Relaxed surfaces of KTh2P3O12 (C2/c)

Miller indices refer to the conventional cell with roughly a = 17.6 Å, b = 6.9 Å, c = 8.1 Å, beta = 101.8°. A slab's termination, or an adsorbate's site, needn't be the most stable one. Unless it was free, the lattice is the bulk crystal's, which may come from another functional.

A (20-1) slab (4 K, 48 O, 12 P and 8 Th atoms), relaxed in r2SCAN:
72
Lattice="6.8623 0 0 3.4312 10.7248 0 0 0 28.3483" pbc="T T F"
O 2.605 0.973 7.872
O 6.453 0.621 8.359
O 3.601 5.009 8.422
O 8.929 7.104 8.535
O 7.545 9.728 8.491
P 6.255 10.478 8.805
O 5.06 9.519 8.856
O 5.042 2.607 9.126
Th 2.782 2.834 9.227
P 2.773 5.972 9.298
K 6.144 5.679 9.379
Th 9.642 9.244 9.397
P 6.184 1.638 9.455
O 7.418 2.496 9.785
O 1.81 5.018 10.034
O 2.979 0.515 10.183
O 3.695 6.76 10.284
O 5.8 0.755 10.686
O 7.948 9.007 11.123
O 3.25 2.795 11.563
O 3.825 9.122 11.62
O 6.259 7.21 11.7
O 5.032 4.625 11.853
P 7.493 7.955 12.185
Th 4.042 0.401 12.363
O 8.65 7.029 12.514
K 7.547 3.484 12.588
P 4.141 3.607 12.563
O 1.701 0.31 12.708
Th 4.104 6.801 12.67
P 4.025 10.01 12.883
O 4.909 2.511 13.299
O 9.589 10.666 13.326
O 7.132 8.899 13.364
O 3.229 4.462 13.471
O 4.44 8.931 13.933
O 5.853 6.609 14.415
O 3.633 0.354 14.877
O 1.954 2.305 15.049
O 7.567 4.874 15.023
O 3.162 6.641 14.984
P 6.268 5.531 15.466
O 5.161 4.505 15.641
Th 6.19 8.739 15.678
P 2.721 1.208 15.785
K 6.178 1.331 15.761
O 8.506 8.511 15.834
Th 2.821 4.415 15.985
P 2.8 7.586 16.164
O 1.831 0.19 16.495
O 4.035 8.33 16.648
O 6.468 6.418 16.728
O 3.613 2.02 16.785
O 2.345 6.533 17.225
O 7.925 4.06 17.663
O 6.599 8.781 18.064
O 3.883 4.301 18.165
O 8.483 10.523 18.315
O 6.306 2.32 18.563
P 7.541 3.177 18.893
Th 7.514 6.296 18.951
K 4.149 9.861 18.97
Th 4.08 1.981 19.122
P 7.521 9.568 19.051
O 1.82 2.208 19.222
P 4.038 5.062 19.543
O 5.234 6.021 19.492
O 8.226 8.437 19.814
O 2.749 5.812 19.857
O 6.692 10.531 19.926
O 7.271 4.194 19.989
O 4.258 3.842 20.476
